Relaxed crystal structures

CsBeTaO4 (F-43m), relaxed in r2SCAN:
{"group": "F-43m", "cell": {"a": 8.03}, "sites": [["Cs", "4a", 0, 0, 0], ["Be", "4c", 0.25, 0.25, 0.25], ["Ta", "4b", 0.5, 0.5, 0.5], ["O", "16e", 0.3673, 0.3673, 0.3673]]}

Li3TaO4 (I-42m), relaxed in r2SCAN:
{"group": "I-42m", "cell": {"a": 4.519, "c": 8.926}, "sites": [["Ta", "2a", 0, 0, 0], ["Li", "2b", 0, 0, 0.5], ["Li", "4d", 0, 0.5, 0.25], ["O", "8i", 0.2376, 0.2376, 0.1199]]}
